Relaxed surfaces of MgFe5O9 (P21/c)

Miller indices refer to the conventional cell with roughly a = 22.4 Å, b = 5.0 Å, c = 5.4 Å, beta = 98.2°. A slab's termination, or an adsorbate's site, needn't be the most stable one. Unless it was free, the lattice is the bulk crystal's, which may come from another functional.

A (100) slab (40 Fe, 8 Mg and 72 O atoms), relaxed in r2SCAN+U:
120
Lattice="5.083 0 0 0 5.4206 0 0 0 56.5749" pbc="T T F"
O 4.372 0.569 5.795
O 3.214 3.282 5.795
Mg 2.576 1.354 6.121
Mg 5.014 4.062 6.12
O 0.929 2.427 6.725
O 1.577 5.14 6.728
Fe 5.046 1.021 7.443
Fe 2.544 3.732 7.446
O 3.32 1.963 7.964
O 4.272 4.672 7.963
O 0.739 0.996 9.255
O 1.77 3.707 9.254
Fe 2.497 1.788 9.682
Fe 0.012 4.497 9.681
O 3.516 0.319 10.48
O 4.076 3.028 10.479
Fe 5.044 1.517 11.211
Fe 2.549 4.228 11.212
O 1.734 2.309 11.552
O 0.775 5.019 11.553
O 4.293 1.381 13.019
O 3.304 4.091 13.019
Fe 2.522 2.165 13.357
Fe 5.074 4.876 13.357
O 1.531 0.666 14.135
O 0.983 3.377 14.135
Fe 5.065 1.88 14.914
Fe 2.533 4.59 14.914
O 3.298 2.659 15.267
O 4.3 5.369 15.267
O 0.759 1.748 16.713
O 1.761 4.459 16.714
Fe 2.525 2.528 17.065
Fe 5.076 5.237 17.065
O 3.529 1.031 17.845
O 4.076 3.74 17.844
Fe 5.067 2.241 18.622
Fe 2.537 4.953 18.623
O 0.767 0.316 18.962
O 1.755 3.026 18.961
O 4.286 2.099 20.429
O 3.324 4.809 20.429
Fe 0.015 0.178 20.768
Fe 2.51 2.887 20.766
O 1.547 1.377 21.505
O 0.983 4.088 21.505
Fe 5.05 2.62 22.307
Fe 2.562 5.329 22.306
O 4.329 0.698 22.714
O 3.283 3.408 22.716
O 0.779 2.427 24.031
O 1.752 5.135 24.029
Fe 0.03 0.658 24.515
Fe 2.505 3.368 24.514
O 3.468 1.979 25.186
O 4.15 4.693 25.19
Mg 2.538 0.355 25.988
Mg 0 3.067 25.988
O 0.685 1.08 26.202
O 1.855 3.789 26.202
O 3.227 0.167 27.875
O 4.399 2.877 27.875
Mg 5.083 0.889 28.088
Mg 2.545 3.601 28.088
O 1.614 1.977 28.89
O 0.933 4.685 28.888
Fe 2.576 0.587 29.562
Fe 5.053 3.298 29.561
O 4.303 1.528 30.044
O 3.331 4.24 30.047
O 1.798 0.546 31.36
O 0.753 3.256 31.362
Fe 0.031 1.333 31.769
Fe 2.52 4.045 31.77
O 3.536 2.576 32.571
O 4.1 5.286 32.571
Fe 2.57 1.065 33.308
Fe 5.066 3.774 33.307
O 0.795 1.853 33.647
O 1.758 4.564 33.646
O 3.326 0.925 35.114
O 4.314 3.636 35.113
Fe 0.013 1.709 35.452
Fe 2.543 4.418 35.451
O 1.005 0.21 36.23
O 1.553 2.919 36.229
Fe 2.554 1.422 37.008
Fe 0.003 4.134 37.009
O 4.322 2.201 37.361
O 3.319 4.912 37.361
O 1.781 1.29 38.807
O 0.779 4 38.807
Fe 0.013 2.068 39.159
Fe 2.545 4.78 39.159
O 4.095 0.571 39.938
O 3.548 3.283 39.938
Fe 2.556 1.784 40.716
Fe 0.004 4.493 40.716
O 0.785 2.567 41.056
O 1.774 5.277 41.055
O 3.343 1.639 42.522
O 4.301 4.35 42.521
Fe 0.032 2.431 42.862
Fe 2.528 5.14 42.862
O 1 0.919 43.594
O 1.56 3.629 43.594
Fe 2.579 2.16 44.392
Fe 5.064 4.872 44.392
O 3.306 0.242 44.82
O 4.337 2.953 44.82
O 1.756 1.986 46.11
O 0.804 4.698 46.111
Fe 2.532 0.216 46.629
Fe 0.029 2.928 46.631
O 4.146 1.522 47.349
O 3.498 4.229 47.347
Mg 2.499 2.595 47.953
Mg 0.062 5.308 47.954
O 1.861 0.667 48.28
O 0.704 3.38 48.28

A (100) slab with H added as an adsorbate (40 Fe, 1 H, 8 Mg and 72 O atoms, net moment 3 μB), relaxed in r2SCAN+U with the first 36 atoms held:
121
Lattice="5.083 0 0 0 5.4206 0 0 0 56.5749" pbc="T T F"
O 4.372 0.569 5.795
O 3.214 3.282 5.795
Mg 2.576 1.354 6.121
Mg 5.014 4.062 6.12
O 0.929 2.427 6.725
O 1.577 5.14 6.728
Fe 5.046 1.021 7.443
Fe 2.544 3.732 7.446
O 3.32 1.963 7.964
O 4.272 4.672 7.963
O 0.739 0.996 9.255
O 1.77 3.707 9.254
Fe 2.497 1.788 9.682
Fe 0.012 4.497 9.681
O 3.516 0.319 10.48
O 4.076 3.028 10.479
Fe 5.044 1.517 11.211
Fe 2.549 4.228 11.212
O 1.734 2.309 11.552
O 0.775 5.019 11.553
O 4.293 1.381 13.019
O 3.304 4.091 13.019
Fe 2.522 2.165 13.357
Fe 5.074 4.876 13.357
O 1.531 0.666 14.135
O 0.983 3.377 14.135
Fe 5.065 1.88 14.914
Fe 2.533 4.59 14.914
O 3.298 2.659 15.267
O 4.3 5.369 15.267
O 0.759 1.748 16.713
O 1.761 4.459 16.714
Fe 2.525 2.528 17.065
Fe 5.076 5.237 17.065
O 3.529 1.031 17.845
O 4.076 3.74 17.844
Fe 5.067 2.242 18.623
Fe 2.536 4.954 18.624
O 0.765 0.316 18.962
O 1.754 3.026 18.961
O 4.283 2.102 20.428
O 3.32 4.811 20.429
Fe 0.012 0.18 20.768
Fe 2.507 2.89 20.766
O 1.542 1.38 21.506
O 0.978 4.09 21.504
Fe 5.045 2.623 22.306
Fe 2.557 5.333 22.308
O 4.325 0.7 22.712
O 3.279 3.412 22.716
O 0.771 2.433 24.031
O 1.742 5.134 24.029
Fe 0.02 0.666 24.517
Fe 2.501 3.37 24.513
O 3.455 1.976 25.17
O 4.138 4.7 25.19
Mg 2.522 0.355 25.988
Mg 5.073 3.076 25.982
O 0.675 1.088 26.203
O 1.858 3.789 26.204
O 3.252 0.195 27.883
O 4.461 2.965 27.863
Mg 5.07 0.984 28.099
Mg 2.577 3.59 28.075
O 1.041 4.835 28.887
O 1.597 2.009 28.955
Fe 2.515 0.544 29.565
Fe 5.034 3.358 29.651
O 4.159 1.419 30.049
O 3.283 4.207 30.072
O 1.724 0.484 31.367
O 0.719 3.193 31.461
Fe 5.026 1.274 31.779
Fe 2.477 3.991 31.814
O 3.484 2.506 32.595
O 4.039 5.218 32.605
Fe 5.028 3.705 33.347
Fe 2.506 1.006 33.353
O 0.733 1.773 33.696
O 1.713 4.509 33.688
O 3.27 0.869 35.153
O 4.263 3.576 35.151
Fe 5.042 1.648 35.495
Fe 2.496 4.361 35.495
O 0.953 0.152 36.275
O 1.5 2.862 36.27
Fe 2.5 1.366 37.052
Fe 5.036 4.075 37.051
O 4.266 2.146 37.404
O 3.268 4.856 37.402
O 0.728 3.945 38.85
O 1.726 1.235 38.852
Fe 5.041 2.016 39.203
Fe 2.494 4.724 39.201
O 4.041 0.518 39.979
O 3.493 3.229 39.983
Fe 2.497 1.729 40.757
Fe 5.036 4.444 40.759
O 0.729 2.515 41.102
O 1.725 5.222 41.102
O 3.281 1.581 42.564
O 4.262 4.319 42.558
Fe 5.045 2.388 42.905
Fe 2.493 5.086 42.903
O 0.96 0.878 43.656
O 1.508 3.588 43.652
Fe 2.503 2.1 44.434
Fe 5.052 4.821 44.476
O 4.261 2.897 44.788
O 3.286 0.195 44.902
O 1.705 1.945 46.188
O 0.816 4.632 46.205
Fe 5.019 2.79 46.583
Fe 2.52 0.136 46.705
O 3.509 4.085 47.407
O 4.088 1.394 47.492
Mg 2.469 2.501 48
Mg 0.023 5.188 47.997
O 1.787 0.595 48.354
O 0.766 3.347 48.616
H 0.229 2.723 49.114

A (100) slab with H added as an adsorbate (40 Fe, 1 H, 8 Mg and 72 O atoms, net moment 1 μB), relaxed in r2SCAN+U with the first 36 atoms held:
121
Lattice="5.083 0 0 0 5.4206 0 0 0 56.5749" pbc="T T F"
O 4.372 0.569 5.795
O 3.214 3.282 5.795
Mg 2.576 1.354 6.121
Mg 5.014 4.062 6.12
O 0.929 2.427 6.725
O 1.577 5.14 6.728
Fe 5.046 1.021 7.443
Fe 2.544 3.732 7.446
O 3.32 1.963 7.964
O 4.272 4.672 7.963
O 0.739 0.996 9.255
O 1.77 3.707 9.254
Fe 2.497 1.788 9.682
Fe 0.012 4.497 9.681
O 3.516 0.319 10.48
O 4.076 3.028 10.479
Fe 5.044 1.517 11.211
Fe 2.549 4.228 11.212
O 1.734 2.309 11.552
O 0.775 5.019 11.553
O 4.293 1.381 13.019
O 3.304 4.091 13.019
Fe 2.522 2.165 13.357
Fe 5.074 4.876 13.357
O 1.531 0.666 14.135
O 0.983 3.377 14.135
Fe 5.065 1.88 14.914
Fe 2.533 4.59 14.914
O 3.298 2.659 15.267
O 4.3 5.369 15.267
O 0.759 1.748 16.713
O 1.761 4.459 16.714
Fe 2.525 2.528 17.065
Fe 5.076 5.237 17.065
O 3.529 1.031 17.845
O 4.076 3.74 17.844
Fe 5.066 2.242 18.623
Fe 2.536 4.953 18.623
O 0.766 0.316 18.962
O 1.754 3.026 18.961
O 4.282 2.101 20.428
O 3.32 4.81 20.429
Fe 0.012 0.18 20.767
Fe 2.507 2.889 20.766
O 1.542 1.379 21.505
O 0.977 4.089 21.504
Fe 5.044 2.622 22.306
Fe 2.557 5.331 22.305
O 4.324 0.7 22.714
O 3.277 3.41 22.715
O 0.771 2.43 24.031
O 1.746 5.138 24.027
Fe 0.023 0.661 24.514
Fe 2.497 3.371 24.513
O 3.458 1.984 25.185
O 4.143 4.697 25.188
Mg 2.529 0.36 25.987
Mg 5.074 3.071 25.987
O 0.676 1.083 26.201
O 1.847 3.793 26.2
O 3.216 0.175 27.874
O 4.387 2.885 27.873
Mg 5.072 0.897 28.087
Mg 2.534 3.608 28.087
O 1.604 1.984 28.889
O 0.92 4.692 28.886
Fe 2.566 0.596 29.561
Fe 5.04 3.307 29.56
O 4.292 1.538 30.043
O 3.317 4.25 30.047
O 1.785 0.558 31.359
O 0.739 3.268 31.36
Fe 0.019 1.345 31.768
Fe 2.506 4.057 31.769
O 3.521 2.589 32.57
O 4.085 5.299 32.57
Fe 2.556 1.079 33.308
Fe 5.051 3.788 33.307
O 0.78 1.867 33.646
O 1.743 4.578 33.646
O 3.309 0.941 35.113
O 4.297 3.652 35.112
Fe 5.079 1.726 35.451
Fe 2.527 4.435 35.451
O 0.988 0.227 36.229
O 1.535 2.936 36.23
Fe 2.537 1.44 37.01
Fe 5.069 4.152 37.009
O 4.302 2.221 37.361
O 3.301 4.93 37.361
O 1.761 1.309 38.809
O 0.762 4.021 38.807
Fe 5.076 2.091 39.16
Fe 2.528 4.799 39.16
O 4.076 0.593 39.936
O 3.528 3.303 39.941
Fe 2.532 1.803 40.714
Fe 5.07 4.518 40.717
O 0.764 2.589 41.059
O 1.759 5.296 41.06
O 3.315 1.655 42.522
O 4.295 4.392 42.515
Fe 5.079 2.461 42.861
Fe 2.527 5.16 42.86
O 0.993 0.951 43.613
O 1.542 3.66 43.608
Fe 2.537 2.173 44.392
Fe 0.003 4.895 44.434
O 4.297 2.97 44.745
O 3.318 0.268 44.86
O 1.74 2.019 46.146
O 0.85 4.706 46.162
Fe 5.053 2.864 46.538
Fe 2.552 0.21 46.662
O 4.124 1.467 47.444
O 3.542 4.159 47.364
Mg 2.502 2.578 47.959
Mg 0.057 5.259 47.955
O 1.823 0.667 48.312
O 0.798 3.418 48.579
H 0.266 2.787 49.072

A (100) slab (40 Fe, 8 Mg and 72 O atoms), relaxed in r2SCAN+U with the first 36 atoms held:
120
Lattice="5.083 0 0 0 5.4206 0 0 0 56.5749" pbc="T T F"
O 4.372 0.569 5.795
O 3.214 3.282 5.795
Mg 2.576 1.354 6.121
Mg 5.014 4.062 6.12
O 0.929 2.427 6.725
O 1.577 5.14 6.728
Fe 5.046 1.021 7.443
Fe 2.544 3.732 7.446
O 3.32 1.963 7.964
O 4.272 4.672 7.963
O 0.739 0.996 9.255
O 1.77 3.707 9.254
Fe 2.497 1.788 9.682
Fe 0.012 4.497 9.681
O 3.516 0.319 10.48
O 4.076 3.028 10.479
Fe 5.044 1.517 11.211
Fe 2.549 4.228 11.212
O 1.734 2.309 11.552
O 0.775 5.019 11.553
O 4.293 1.381 13.019
O 3.304 4.091 13.019
Fe 2.522 2.165 13.357
Fe 5.074 4.876 13.357
O 1.531 0.666 14.135
O 0.983 3.377 14.135
Fe 5.065 1.88 14.914
Fe 2.533 4.59 14.914
O 3.298 2.659 15.267
O 4.3 5.369 15.267
O 0.759 1.748 16.713
O 1.761 4.459 16.714
Fe 2.525 2.528 17.065
Fe 5.076 5.237 17.065
O 3.529 1.031 17.845
O 4.076 3.74 17.844
Fe 5.066 2.242 18.623
Fe 2.536 4.954 18.623
O 0.766 0.316 18.962
O 1.754 3.026 18.961
O 4.283 2.101 20.428
O 3.32 4.811 20.429
Fe 0.012 0.18 20.767
Fe 2.507 2.889 20.767
O 1.542 1.379 21.505
O 0.978 4.09 21.505
Fe 5.045 2.623 22.307
Fe 2.557 5.332 22.306
O 4.324 0.701 22.714
O 3.278 3.411 22.716
O 0.771 2.431 24.031
O 1.745 5.139 24.028
Fe 0.023 0.661 24.515
Fe 2.498 3.372 24.514
O 3.46 1.984 25.186
O 4.143 4.696 25.189
Mg 2.53 0.36 25.988
Mg 5.075 3.071 25.988
O 0.676 1.083 26.202
O 1.847 3.793 26.201
O 3.217 0.175 27.875
O 4.388 2.885 27.874
Mg 5.072 0.897 28.088
Mg 2.534 3.609 28.088
O 1.604 1.985 28.89
O 0.921 4.693 28.887
Fe 2.566 0.597 29.562
Fe 5.041 3.307 29.561
O 4.292 1.538 30.045
O 3.318 4.25 30.048
O 1.786 0.558 31.36
O 0.74 3.268 31.362
Fe 0.019 1.346 31.769
Fe 2.506 4.057 31.77
O 3.522 2.589 32.571
O 4.086 5.299 32.571
Fe 2.557 1.079 33.309
Fe 5.052 3.788 33.308
O 0.781 1.867 33.648
O 1.743 4.578 33.647
O 3.31 0.942 35.115
O 4.298 3.652 35.114
Fe 5.08 1.726 35.453
Fe 2.527 4.435 35.453
O 0.988 0.228 36.231
O 1.536 2.937 36.231
Fe 2.538 1.441 37.011
Fe 5.07 4.152 37.011
O 4.304 2.221 37.363
O 3.302 4.931 37.363
O 1.762 1.311 38.81
O 0.762 4.021 38.809
Fe 5.078 2.091 39.162
Fe 2.528 4.8 39.161
O 4.076 0.595 39.938
O 3.529 3.304 39.942
Fe 2.535 1.806 40.718
Fe 5.07 4.518 40.718
O 0.766 2.591 41.061
O 1.758 5.298 41.06
O 3.319 1.656 42.527
O 4.292 4.39 42.516
Fe 0.003 2.46 42.867
Fe 2.52 5.162 42.86
O 0.994 0.951 43.61
O 1.547 3.659 43.611
Fe 2.551 2.178 44.4
Fe 5.071 4.894 44.417
O 4.311 2.966 44.762
O 3.307 0.263 44.856
O 0.82 4.742 46.138
O 1.762 2.008 46.159
Fe 2.516 0.188 46.638
Fe 0.004 2.896 46.572
O 3.521 4.178 47.354
O 4.153 1.52 47.472
Mg 2.531 2.543 48.002
Mg 0.016 5.307 47.97
O 1.827 0.616 48.308
O 0.836 3.482 48.469
